Relaxed structures: Pnma Li3PO4(100) on C2/c LuNbO4(110)

2 cells of Li3PO4(100) on 2 of LuNbO4(110), with [001] along [001]; the film is strained by +3.3% and −2.4% in the plane and +0.2% along its normal. The learned potential PET-MAD placed the film on the substrate, for up to three pairs of terminations. DFT then relaxed up to 6 Å on each side of the interface, with the rest of the substrate held and the rest of the film rigid, and the same atoms of each slab alone.

The interface (48 Li, 16 Lu, 16 Nb, 128 O and 16 P atoms), relaxed in r2SCAN+rVV10:
224
Lattice="5.0189 0 0 0.3461 11.8842 0 0 0 51.84" pbc="T T F"
O 1.522 5.854 6.734
O 4.204 11.796 6.734
Lu 0.125 4.217 7.267
Lu 2.808 10.159 7.267
O 0.983 2.188 7.351
O 3.666 8.131 7.351
O 3.564 2.716 7.669
O 1.228 8.658 7.669
Nb 4.792 0.863 7.999
Nb 2.455 6.805 7.999
O 3.803 5.486 8.353
O 1.466 11.428 8.353
O 1.181 4.271 9.024
O 3.864 10.213 9.024
Nb 2.381 2.808 9.156
Nb 5.064 8.75 9.156
O 3.664 0.989 9.595
O 1.328 6.932 9.595
O 1.192 1.604 10.044
O 3.875 7.546 10.044
O 3.528 3.544 10.422
Lu 4.799 5.479 10.439
O 1.192 9.486 10.422
Lu 2.462 11.421 10.439
Lu 4.652 1.994 11.617
O 0.883 3.907 11.634
Lu 2.316 7.936 11.617
O 3.565 9.849 11.634
O 3.267 5.833 12.052
O 0.93 11.775 12.052
O 3.094 0.505 12.347
O 0.757 6.447 12.347
Nb 2.12 4.52 12.852
Nb 4.802 10.462 12.852
O 3.331 3.146 13.155
O 0.995 9.088 13.155
O 0.736 2.074 13.571
O 3.418 8.016 13.571
Nb 1.947 0.7 13.873
Nb 4.629 6.642 13.873
O 0.973 4.714 14.379
O 3.655 10.656 14.379
O 3.482 5.328 14.674
O 1.146 11.27 14.674
O 3.158 1.321 15.135
Lu 4.456 3.226 15.088
O 0.822 7.264 15.135
Lu 2.12 9.168 15.088
O 0.562 1.666 16.232
O 3.245 7.608 16.232
Lu 1.947 5.703 16.279
Lu 4.629 11.645 16.279
O 2.921 3.601 16.693
O 0.584 9.543 16.693
O 0.411 4.215 16.989
O 3.094 10.157 16.989
Nb 1.774 2.287 17.494
Nb 4.456 8.23 17.494
O 2.985 0.913 17.797
O 0.649 6.855 17.797
O 3.072 5.784 18.213
O 0.736 11.726 18.213
Nb 4.283 4.409 18.515
Nb 1.947 10.351 18.515
O 0.627 2.482 19.02
O 3.309 8.424 19.02
O 3.143 3.085 19.31
O 0.799 9.041 19.323
Lu 4.099 0.976 19.726
O 0.488 5.042 19.75
Lu 1.771 6.943 19.724
O 3.175 10.965 19.751
Lu 1.592 3.464 20.889
O 2.886 5.35 20.851
Lu 4.286 9.406 20.945
O 0.522 11.3 20.935
O 2.551 1.386 21.298
O 0.253 7.344 21.346
O 2.757 7.919 21.631
O 0.066 1.973 21.656
Nb 4.06 6.053 22.115
Nb 1.362 0.141 22.184
O 0.196 4.592 22.341
O 2.886 10.563 22.364
O 2.579 3.46 22.941
O 0.292 9.412 23.072
Nb 3.897 2.122 23.169
Nb 1.611 8.026 23.205
O 2.823 6.156 23.53
O 0.16 0.3 23.677
O 2.731 0.801 23.839
O 0.389 6.725 23.984
Lu 1.342 4.729 24.145
Lu 3.918 10.677 24.205
O 2.751 8.771 24.419
O 4.857 2.976 24.553
Li 0.318 1.27 25.677
Li 5.145 7.061 25.956
Li 4.102 3.732 26.101
O 2.192 4.344 26.171
O 2.326 10.579 26.154
O 2.008 6.847 26.327
Li 2.806 8.582 26.365
O 2.046 1.194 26.459
O 4.498 11.642 26.492
O 4.18 5.614 26.868
Li 0.661 10.22 26.909
P 2.983 11.767 26.894
P 2.637 5.633 26.971
O 4.783 8.59 27.106
Li 1.79 2.806 27.248
O 4.889 2.66 27.362
O 2.162 5.513 28.426
O 2.84 11.585 28.426
Li 5.134 5.595 28.53
P 4.536 8.59 28.64
P 4.424 2.663 28.813
Li 4.705 11.655 28.79
O 2.885 2.673 28.891
O 3.022 8.614 28.851
O 5.215 9.884 29.217
O 5.136 7.372 29.37
Li 1.9 1.182 29.535
O 4.96 1.384 29.519
O 5.012 3.898 29.533
Li 2.066 7.138 29.503
Li 2.159 10.106 29.498
Li 1.958 4.104 29.629
Li 4.411 1.172 31.316
Li 4.514 4.183 31.32
Li 4.584 7.114 31.316
Li 4.687 10.125 31.32
O 2.396 0.961 31.381
O 2.526 4.385 31.369
O 2.569 6.903 31.381
O 2.699 10.327 31.369
O 0.489 5.648 32.111
P 2.035 5.648 32.111
O 0.662 11.591 32.111
P 2.208 11.59 32.111
Li 2.49 2.676 32.266
Li 2.663 8.618 32.266
O 4.509 2.673 32.517
O 4.682 8.615 32.517
O 2.569 5.641 33.553
O 2.742 11.583 33.553
Li 4.587 5.638 33.804
Li 4.76 11.58 33.804
O 1.57 2.665 33.959
P 5.044 2.665 33.959
O 1.743 8.607 33.959
P 5.217 8.607 33.959
O 4.509 1.41 34.689
O 4.553 3.929 34.701
O 4.682 7.352 34.689
O 4.726 9.871 34.701
Li 2.494 1.2 34.755
Li 2.564 4.131 34.751
Li 2.667 7.142 34.755
Li 2.737 10.073 34.751
Li 4.987 1.162 36.532
Li 5.089 4.168 36.525
Li 5.16 7.104 36.532
Li 5.262 10.11 36.525
O 1.959 0.959 36.581
O 2.085 4.383 36.591
O 2.132 6.901 36.581
O 2.258 10.325 36.591
P 2.621 5.637 37.322
O 4.167 5.635 37.322
P 2.794 11.579 37.322
O 4.34 11.577 37.322
Li 1.991 2.668 37.478
Li 2.164 8.611 37.478
O 4.992 2.669 37.728
O 5.165 8.611 37.728
O 2.087 5.644 38.764
O 2.26 11.586 38.764
Li 5.087 5.647 39.015
Li 5.26 11.589 39.015
O 2.913 2.678 39.17
P 4.458 2.677 39.17
O 3.086 8.62 39.17
P 4.631 8.619 39.17
O 4.948 1.414 39.913
O 4.993 3.933 39.899
O 5.121 7.356 39.913
O 5.166 9.875 39.899
Li 1.918 1.212 39.96
Li 1.989 4.143 39.967
Li 2.091 7.154 39.96
Li 2.162 10.085 39.967
Li 4.413 1.175 41.736
Li 4.517 4.173 41.741
Li 4.586 7.117 41.736
Li 4.69 10.115 41.741
O 2.4 0.958 41.79
O 2.536 4.392 41.779
O 2.573 6.9 41.79
O 2.709 10.334 41.779
O 0.485 5.644 42.507
P 2.026 5.65 42.512
O 0.658 11.586 42.507
P 2.2 11.592 42.512
Li 2.474 2.678 42.644
Li 2.647 8.62 42.644
O 4.534 2.667 42.913
O 4.707 8.609 42.913
O 2.543 5.646 43.969
O 2.716 11.588 43.969
Li 4.67 5.622 44.26
Li 4.843 11.564 44.26
O 1.572 2.671 44.389
P 5.028 2.659 44.385
O 1.745 8.613 44.389
P 5.201 8.602 44.385
Li 2.604 1.246 44.985
Li 2.629 4.093 44.993
Li 2.777 7.188 44.985
Li 2.802 10.035 44.993
O 4.504 1.393 45.076
O 4.517 3.919 45.095
O 4.677 7.335 45.076
O 4.69 9.862 45.095

The strained slab of Pnma Li3PO4(100) alone (48 Li, 64 O and 16 P atoms), relaxed in r2SCAN+rVV10:
128
Lattice="5.0189 0 0 0.3461 11.8842 0 0 0 32" pbc="T T F"
O 1.906 0.941 6.536
O 2.079 6.883 6.536
Li 5.044 1.116 6.624
Li 0.163 4.199 6.624
O 2.057 4.359 6.558
Li 5.217 7.058 6.624
Li 0.336 10.141 6.624
O 2.23 10.301 6.559
P 2.593 5.623 7.245
O 4.157 5.63 7.231
P 2.766 11.565 7.245
O 4.33 11.572 7.231
Li 2.074 2.643 7.367
Li 2.246 8.585 7.367
O 4.947 2.664 7.657
O 5.12 8.606 7.657
O 2.109 5.635 8.721
O 2.282 11.577 8.721
Li 5.063 5.641 8.975
Li 5.236 11.583 8.975
O 2.894 2.668 9.125
P 4.437 2.67 9.116
O 3.067 8.61 9.125
P 4.61 8.612 9.116
O 4.987 3.921 9.838
O 5.16 9.863 9.838
Li 1.915 1.198 9.892
O 4.945 1.412 9.851
Li 1.984 4.141 9.897
Li 2.088 7.14 9.892
O 5.118 7.354 9.851
Li 2.157 10.083 9.897
O 2.387 0.954 11.742
Li 4.402 1.165 11.676
Li 4.505 4.176 11.68
O 2.517 4.378 11.729
O 2.56 6.896 11.742
Li 4.575 7.107 11.676
Li 4.678 10.118 11.68
O 2.689 10.32 11.729
O 0.48 5.641 12.472
P 2.026 5.641 12.471
O 0.653 11.584 12.472
P 2.199 11.583 12.471
Li 2.481 2.669 12.626
Li 2.654 8.611 12.626
O 4.5 2.666 12.877
O 4.673 8.608 12.877
O 2.56 5.634 13.913
O 2.733 11.576 13.913
Li 4.578 5.631 14.164
Li 4.751 11.573 14.164
O 1.561 2.658 14.319
P 5.035 2.658 14.319
O 1.734 8.6 14.319
P 5.208 8.6 14.319
O 4.5 1.403 15.049
O 4.673 7.345 15.049
Li 2.485 1.193 15.115
O 4.544 3.922 15.061
Li 2.555 4.124 15.111
Li 2.658 7.135 15.115
O 4.717 9.864 15.061
Li 2.728 10.066 15.111
O 1.95 0.952 16.941
Li 4.978 1.155 16.892
Li 5.08 4.161 16.884
O 2.123 6.894 16.941
Li 5.151 7.097 16.892
Li 5.253 10.103 16.884
O 2.076 4.375 16.951
O 2.249 10.318 16.951
P 2.612 5.63 17.682
O 4.157 5.628 17.682
P 2.785 11.572 17.682
O 4.331 11.57 17.682
Li 1.982 2.661 17.838
Li 2.155 8.604 17.838
O 4.983 2.662 18.088
O 5.156 8.604 18.088
O 2.078 5.637 19.124
O 2.251 11.579 19.124
Li 5.078 5.64 19.375
Li 5.251 11.582 19.375
O 2.904 2.671 19.53
P 4.449 2.67 19.53
O 3.077 8.613 19.53
P 4.622 8.612 19.53
Li 1.909 1.205 20.32
O 4.939 1.407 20.274
O 4.984 3.926 20.259
Li 1.98 4.136 20.327
Li 2.082 7.147 20.32
O 5.112 7.349 20.274
O 5.157 9.868 20.259
Li 2.153 10.078 20.327
Li 4.404 1.168 22.096
Li 4.508 4.166 22.101
O 2.527 4.385 22.139
Li 4.577 7.11 22.096
Li 4.681 10.108 22.101
O 2.7 10.327 22.139
O 2.391 0.951 22.15
O 2.564 6.893 22.15
O 0.476 5.637 22.867
P 2.018 5.643 22.872
O 0.649 11.579 22.867
P 2.191 11.585 22.872
Li 2.465 2.67 23.004
Li 2.638 8.613 23.004
O 4.525 2.66 23.273
O 4.698 8.602 23.273
O 2.534 5.639 24.329
O 2.707 11.581 24.329
Li 4.661 5.615 24.62
Li 4.834 11.557 24.62
O 1.563 2.664 24.749
P 5.019 2.652 24.745
O 1.736 8.606 24.749
P 5.192 8.595 24.745
Li 2.596 1.239 25.346
Li 2.768 7.181 25.346
O 4.495 1.386 25.436
Li 2.62 4.086 25.354
O 4.668 7.328 25.436
Li 2.793 10.028 25.354
O 4.508 3.912 25.455
O 4.681 9.855 25.455
